Relaxed surfaces of Li5Rh3In8 (Pm-3m)

Miller indices refer to the conventional cell with roughly a = 6.5 Å. A slab's termination, or an adsorbate's site, needn't be the most stable one. Unless it was free, the lattice is the bulk crystal's, which may come from another functional.

A (110) slab (16 In, 10 Li and 6 Rh atoms), relaxed in RPBE with the first 16 atoms held:
32
Lattice="6.6627 0 0 0 9.4225 0 0 0 21.4479" pbc="T T F"
Li 0 2.356 9.526
Rh 3.331 2.356 9.526
In 1.695 4.711 9.485
In 4.968 4.711 9.485
Li 0 7.067 9.526
Rh 3.331 7.067 9.526
In 1.695 0 9.567
In 4.968 0 9.567
Rh 0 0 11.881
Li 3.331 0 11.881
In 1.695 2.315 11.881
In 4.968 2.315 11.881
Li 0 4.711 11.881
Li 3.331 4.711 11.881
In 1.695 7.108 11.881
In 4.968 7.108 11.881
Li 0 0 6.79
Li 3.331 4.711 6.922
Li 3.331 0 7.125
In 1.645 2.433 7.089
In 5.018 2.433 7.089
In 1.645 6.99 7.089
In 5.018 6.99 7.089
Rh 0 4.711 7.385
Rh 3.331 2.37 14.034
Rh 3.331 7.053 14.034
In 1.771 0 14.335
In 4.891 0 14.335
Li 0 2.333 14.373
Li 0 7.09 14.373
In 1.79 4.711 14.495
In 4.873 4.711 14.495

A (110) slab with O added as an adsorbate (16 In, 10 Li, 1 O and 6 Rh atoms), relaxed in RPBE with the first 16 atoms held:
33
Lattice="6.6627 0 0 0 9.4225 0 0 0 21.4479" pbc="T T F"
In 1.79 4.711 5.703
In 4.873 4.711 5.703
Li 0 2.333 5.825
Li 0 7.09 5.825
In 1.771 0 5.863
In 4.891 0 5.863
Rh 3.331 2.37 6.164
Rh 3.331 7.053 6.164
Rh 0 0 8.317
Li 3.331 0 8.317
In 1.695 2.315 8.317
In 4.968 2.315 8.317
Li 0 4.711 8.317
Li 3.331 4.711 8.317
In 1.695 7.108 8.317
In 4.968 7.108 8.317
Rh 3.28 2.328 10.53
Li 0.071 2.419 10.648
In 4.936 4.638 10.574
Rh 3.392 7.111 10.572
Li 6.581 6.996 10.735
In 4.898 0.024 10.839
In 1.868 4.771 10.835
In 1.659 9.37 10.789
Rh 6.638 4.645 12.746
In 1.656 2.455 13.049
O 5.01 0.479 13.116
In 4.733 2.672 13.104
In 4.593 6.459 13.057
In 1.521 6.941 13.228
Li 3.302 9.327 13.432
Li 0.014 0.012 13.556
Li 2.589 4.631 14.536

A (110) slab with O added as an adsorbate (16 In, 10 Li, 1 O and 6 Rh atoms), relaxed in RPBE with the first 16 atoms held:
33
Lattice="6.6627 0 0 0 9.4225 0 0 0 21.4479" pbc="T T F"
In 1.79 4.711 5.703
In 4.873 4.711 5.703
Li 0 2.333 5.825
Li 0 7.09 5.825
In 1.771 0 5.863
In 4.891 0 5.863
Rh 3.331 2.37 6.164
Rh 3.331 7.053 6.164
Rh 0 0 8.317
Li 3.331 0 8.317
In 1.695 2.315 8.317
In 4.968 2.315 8.317
Li 0 4.711 8.317
Li 3.331 4.711 8.317
In 1.695 7.108 8.317
In 4.968 7.108 8.317
Rh 3.347 2.323 10.553
In 4.899 4.711 10.642
Rh 3.347 7.099 10.553
Li 0.031 2.425 10.656
Li 0.031 6.997 10.656
In 1.67 0 10.798
In 4.913 0 10.78
In 1.837 4.711 10.845
Rh 6.588 4.711 12.773
In 4.799 2.502 13.013
In 4.799 6.921 13.013
O 4.989 0 13.162
In 1.62 2.523 13.19
In 1.62 6.9 13.19
Li 3.189 0 13.489
Li 0.074 0 13.575
Li 3.292 4.711 14.22

A (110) slab (16 In, 10 Li and 6 Rh atoms), relaxed in RPBE with the first 16 atoms held:
32
Lattice="6.6627 0 0 0 9.4225 0 0 0 21.4479" pbc="T T F"
In 1.79 4.711 5.703
In 4.873 4.711 5.703
Li 0 2.333 5.825
Li 0 7.09 5.825
In 1.771 0 5.863
In 4.891 0 5.863
Rh 3.331 2.37 6.164
Rh 3.331 7.053 6.164
Rh 0 0 8.317
Li 3.331 0 8.317
In 1.695 2.315 8.317
In 4.968 2.315 8.317
Li 0 4.711 8.317
Li 3.331 4.711 8.317
In 1.695 7.108 8.317
In 4.968 7.108 8.317
Rh 3.331 2.287 10.533
Rh 3.332 7.128 10.533
Li 0.002 2.413 10.664
Li 0 7.003 10.664
In 1.825 4.708 10.775
In 4.84 4.708 10.776
In 1.666 9.419 10.767
In 4.997 9.42 10.766
Rh 0.002 4.708 12.764
In 1.712 2.477 13.085
In 4.955 2.477 13.084
In 1.712 6.941 13.083
In 4.955 6.941 13.085
Li 3.333 9.421 13.202
Li 0.002 9.42 13.408
Li 3.333 4.709 14.036

A (110) slab with CO added as an adsorbate (1 C, 16 In, 10 Li, 1 O and 6 Rh atoms), relaxed in RPBE with the first 16 atoms held:
34
Lattice="6.6627 0 0 0 9.4225 0 0 0 21.4479" pbc="T T F"
In 1.79 4.711 5.703
In 4.873 4.711 5.703
Li 0 2.333 5.825
Li 0 7.09 5.825
In 1.771 0 5.863
In 4.891 0 5.863
Rh 3.331 2.37 6.164
Rh 3.331 7.053 6.164
Rh 0 0 8.317
Li 3.331 0 8.317
In 1.695 2.315 8.317
In 4.968 2.315 8.317
Li 0 4.711 8.317
Li 3.331 4.711 8.317
In 1.695 7.108 8.317
In 4.968 7.108 8.317
Rh 3.331 2.34 10.516
Rh 3.331 7.082 10.516
Li 6.659 2.393 10.652
Li 6.659 7.03 10.652
In 1.703 0 10.772
In 4.955 0 10.777
In 1.799 4.711 10.85
In 4.863 4.711 10.856
In 1.711 2.349 13.085
In 4.948 2.362 13.092
Rh 0.006 4.711 13.059
In 1.711 7.073 13.085
In 4.947 7.06 13.092
Li 6.656 0 13.477
Li 3.334 0 13.6
Li 3.305 4.711 13.684
C 0.022 4.711 14.917
O 0.021 4.71 16.086

A (110) slab with CO added as an adsorbate (1 C, 16 In, 10 Li, 1 O and 6 Rh atoms), relaxed in RPBE with the first 16 atoms held:
34
Lattice="6.6627 0 0 0 9.4225 0 0 0 21.4479" pbc="T T F"
Li 0 0 5.54
Li 3.331 4.711 5.672
In 1.645 2.433 5.839
In 5.018 2.433 5.839
In 1.645 6.99 5.839
In 5.018 6.99 5.839
Li 3.331 0 5.875
Rh 0 4.711 6.135
In 1.695 4.711 8.235
In 4.968 4.711 8.235
In 1.695 0 8.317
In 4.968 0 8.317
Li 0 2.356 8.276
Rh 3.331 2.356 8.276
Li 0 7.067 8.276
Rh 3.331 7.067 8.276
Rh 6.662 0.041 10.537
Li 3.332 4.751 10.61
In 1.623 7.106 10.592
In 5.04 7.108 10.591
In 1.69 2.323 10.695
In 4.97 2.322 10.698
Li 3.33 9.398 10.663
Li 6.662 4.682 10.762
Rh 3.333 7.001 12.695
In 1.718 9.303 13.042
In 4.943 9.306 13.044
Rh 3.326 2.306 13.124
Li 0.004 2.293 13.161
In 1.768 4.729 13.204
In 4.894 4.725 13.204
Li 6.66 7.019 13.271
C 3.32 2.23 14.982
O 3.317 2.176 16.148

A (110) slab with CO added as an adsorbate (1 C, 16 In, 10 Li, 1 O and 6 Rh atoms), relaxed in RPBE with the first 16 atoms held:
34
Lattice="6.6627 0 0 0 9.4225 0 0 0 21.4479" pbc="T T F"
In 1.79 4.711 5.703
In 4.873 4.711 5.703
Li 0 2.333 5.825
Li 0 7.09 5.825
In 1.771 0 5.863
In 4.891 0 5.863
Rh 3.331 2.37 6.164
Rh 3.331 7.053 6.164
Rh 0 0 8.317
Li 3.331 0 8.317
In 1.695 2.315 8.317
In 4.968 2.315 8.317
Li 0 4.711 8.317
Li 3.331 4.711 8.317
In 1.695 7.108 8.317
In 4.968 7.108 8.317
Rh 3.34 2.33 10.516
Rh 3.34 7.093 10.516
In 1.672 0 10.698
Li 6.601 2.402 10.679
Li 6.601 7.021 10.679
In 4.942 0 10.819
In 1.784 4.712 10.811
In 4.821 4.712 10.997
In 1.815 2.347 12.979
In 1.815 7.076 12.979
Rh 0.116 4.711 13.126
In 4.983 2.43 13.214
In 4.983 6.993 13.215
Li 0.01 0 13.412
Li 3.411 0 13.529
C 1.071 4.712 14.689
Li 3.665 4.712 14.693
O 1.812 4.712 15.631

A (110) slab (16 In, 10 Li and 6 Rh atoms), relaxed in RPBE with the first 16 atoms held:
32
Lattice="6.6627 0 0 0 9.4225 0 0 0 21.4479" pbc="T T F"
Li 0 0 5.54
Li 3.331 4.711 5.672
In 1.645 2.433 5.839
In 5.018 2.433 5.839
In 1.645 6.99 5.839
In 5.018 6.99 5.839
Li 3.331 0 5.875
Rh 0 4.711 6.135
In 1.695 4.711 8.235
In 4.968 4.711 8.235
In 1.695 0 8.317
In 4.968 0 8.317
Li 0 2.356 8.276
Rh 3.331 2.356 8.276
Li 0 7.067 8.276
Rh 3.331 7.067 8.276
Rh 0 0.001 10.542
In 1.649 2.322 10.611
In 5.013 2.32 10.611
Li 3.332 4.714 10.611
In 1.646 7.098 10.608
In 5.014 7.099 10.609
Li 3.331 9.421 10.661
Li 6.66 4.709 10.801
Rh 3.332 2.349 12.743
Rh 3.328 7.048 12.738
Li 6.662 2.328 13.135
Li 6.66 7.071 13.141
In 1.749 9.411 13.054
In 4.909 9.41 13.058
In 1.796 4.699 13.211
In 4.863 4.7 13.216

A (111) slab (16 In, 10 Li and 6 Rh atoms), relaxed in RPBE with the first 12 atoms held:
32
Lattice="9.4225 0 0 4.7113 8.1601 0 0 0 22.0334" pbc="T T F"
In 4.711 2.72 10.005
In 9.423 2.673 10.072
In 7.026 6.824 10.072
In 11.819 6.824 10.072
Li 0 0 11.017
Li 4.711 0 11.017
Li 2.356 4.08 11.017
Li 7.067 4.08 11.017
In 2.315 1.336 11.962
In 7.108 1.336 11.962
In 9.423 5.44 12.029
In 4.711 5.487 11.962
Li 4.711 2.728 7.029
Li 9.423 2.589 7.288
In 4.711 0.14 8.125
In 2.484 4.107 8.077
In 6.938 4.107 8.077
In 4.711 7.991 8.131
Li 9.423 5.438 8.828
Rh 2.33 1.382 9.169
Rh 7.092 1.382 9.169
Rh 4.711 5.405 9.188
Rh 9.423 2.66 12.893
Rh 7.08 6.831 12.869
Rh 11.765 6.831 12.869
Li 4.711 2.74 13.349
In 4.711 7.894 13.933
In 7.342 4.314 14.06
In 11.503 4.314 14.06
In 9.423 7.86 14.08
Li 2.184 1.343 14.759
Li 7.239 1.343 14.759

A (111) slab with O added as an adsorbate (16 In, 10 Li, 1 O and 6 Rh atoms), relaxed in RPBE with the first 18 atoms held:
33
Lattice="9.4225 0 0 4.7113 8.1601 0 0 0 22.0334" pbc="T T F"
Li 4.711 2.728 5.779
Li 9.423 2.589 6.038
In 2.484 4.107 6.827
In 6.938 4.107 6.827
In 4.711 0.14 6.875
In 4.711 7.991 6.881
Li 9.423 5.438 7.578
Rh 2.33 1.382 7.919
Rh 7.092 1.382 7.919
Rh 4.711 5.405 7.938
In 4.711 2.72 8.755
In 9.423 2.673 8.822
In 7.026 6.824 8.822
In 11.819 6.824 8.822
Li 0 0 9.767
Li 4.711 0 9.767
Li 2.356 4.08 9.767
Li 7.067 4.08 9.767
In 9.423 5.437 10.487
In 2.323 1.371 10.719
In 7.1 1.371 10.719
In 4.712 5.438 10.839
Rh 9.423 2.701 11.629
Rh 7.042 6.87 11.615
Rh 11.803 6.87 11.614
Li 4.712 2.674 12.298
In 4.712 8.118 12.663
In 7.53 4.424 12.788
In 11.317 4.423 12.787
In 9.423 7.576 12.786
Li 2.861 1.369 13.744
O 4.713 1.421 13.66
Li 6.565 1.37 13.745

A (111) slab (16 In, 10 Li and 6 Rh atoms), relaxed in RPBE with the first 18 atoms held:
32
Lattice="9.4225 0 0 4.7113 8.1601 0 0 0 22.0334" pbc="T T F"
Li 4.711 2.728 5.779
Li 9.423 2.589 6.038
In 2.484 4.107 6.827
In 6.938 4.107 6.827
In 4.711 0.14 6.875
In 4.711 7.991 6.881
Li 9.423 5.438 7.578
Rh 2.33 1.382 7.919
Rh 7.092 1.382 7.919
Rh 4.711 5.405 7.938
In 4.711 2.72 8.755
In 9.423 2.673 8.822
In 7.026 6.824 8.822
In 11.819 6.824 8.822
Li 0 0 9.767
Li 4.711 0 9.767
Li 2.356 4.08 9.767
Li 7.067 4.08 9.767
In 2.347 1.366 10.677
In 7.075 1.366 10.677
In 9.423 5.437 10.667
In 4.711 5.427 10.798
Rh 9.423 2.653 11.636
Rh 7.078 6.842 11.611
Rh 11.767 6.842 11.611
Li 4.711 2.703 12.078
In 4.711 7.944 12.646
In 7.397 4.322 12.784
In 11.449 4.321 12.784
In 9.423 7.805 12.806
Li 2.215 1.321 13.465
Li 7.207 1.321 13.465

A (111) slab with CO added as an adsorbate (1 C, 16 In, 10 Li, 1 O and 6 Rh atoms), relaxed in RPBE with the first 18 atoms held:
34
Lattice="9.4225 0 0 4.7113 8.1601 0 0 0 22.0334" pbc="T T F"
Li 2.184 1.343 6.024
Li 7.239 1.343 6.024
In 7.342 4.314 6.723
In 11.503 4.314 6.723
In 9.423 7.86 6.703
In 4.711 7.894 6.85
Li 4.711 2.74 7.434
Rh 9.423 2.66 7.89
Rh 7.08 6.831 7.915
Rh 11.765 6.831 7.915
In 2.315 1.336 8.822
In 7.108 1.336 8.822
In 9.423 5.44 8.755
In 4.711 5.487 8.822
Li 0 0 9.767
Li 4.711 0 9.767
Li 2.356 4.08 9.767
Li 7.067 4.08 9.767
In 4.665 2.682 10.616
In 9.472 2.699 10.659
In 11.76 6.796 10.656
In 7.043 6.873 10.855
Rh 7.119 1.427 11.641
Rh 4.702 5.374 11.597
Li 9.311 5.383 11.92
Rh 2.37 1.451 12.026
In 6.835 4.02 12.675
In 13.873 7.902 12.658
In 9.705 8.127 12.668
In 11.815 4.447 12.754
Li 9.459 2.572 13.433
Li 4.466 2.65 13.514
C 2.289 1.308 13.858
O 2.24 1.234 15.041

A (111) slab with CO added as an adsorbate (1 C, 16 In, 10 Li, 1 O and 6 Rh atoms), relaxed in RPBE with the first 18 atoms held:
34
Lattice="9.4225 0 0 4.7113 8.1601 0 0 0 22.0334" pbc="T T F"
Li 4.711 2.728 5.779
Li 9.423 2.589 6.038
In 2.484 4.107 6.827
In 6.938 4.107 6.827
In 4.711 0.14 6.875
In 4.711 7.991 6.881
Li 9.423 5.438 7.578
Rh 2.33 1.382 7.919
Rh 7.092 1.382 7.919
Rh 4.711 5.405 7.938
In 4.711 2.72 8.755
In 9.423 2.673 8.822
In 7.026 6.824 8.822
In 11.819 6.824 8.822
Li 0 0 9.767
Li 4.711 0 9.767
Li 2.356 4.08 9.767
Li 7.067 4.08 9.767
In 2.322 1.394 10.68
In 7.101 1.394 10.68
In 4.711 5.407 10.69
In 9.423 5.352 10.794
Rh 7.094 6.872 11.612
Rh 11.751 6.872 11.612
Li 4.711 2.649 12.067
Rh 9.423 2.637 12.087
In 4.711 7.748 12.672
In 7.038 4.412 12.816
In 11.807 4.412 12.816
In 9.423 7.784 12.799
Li 2.212 1.313 13.458
Li 7.211 1.313 13.458
C 9.423 2.622 13.923
O 9.423 2.587 15.109
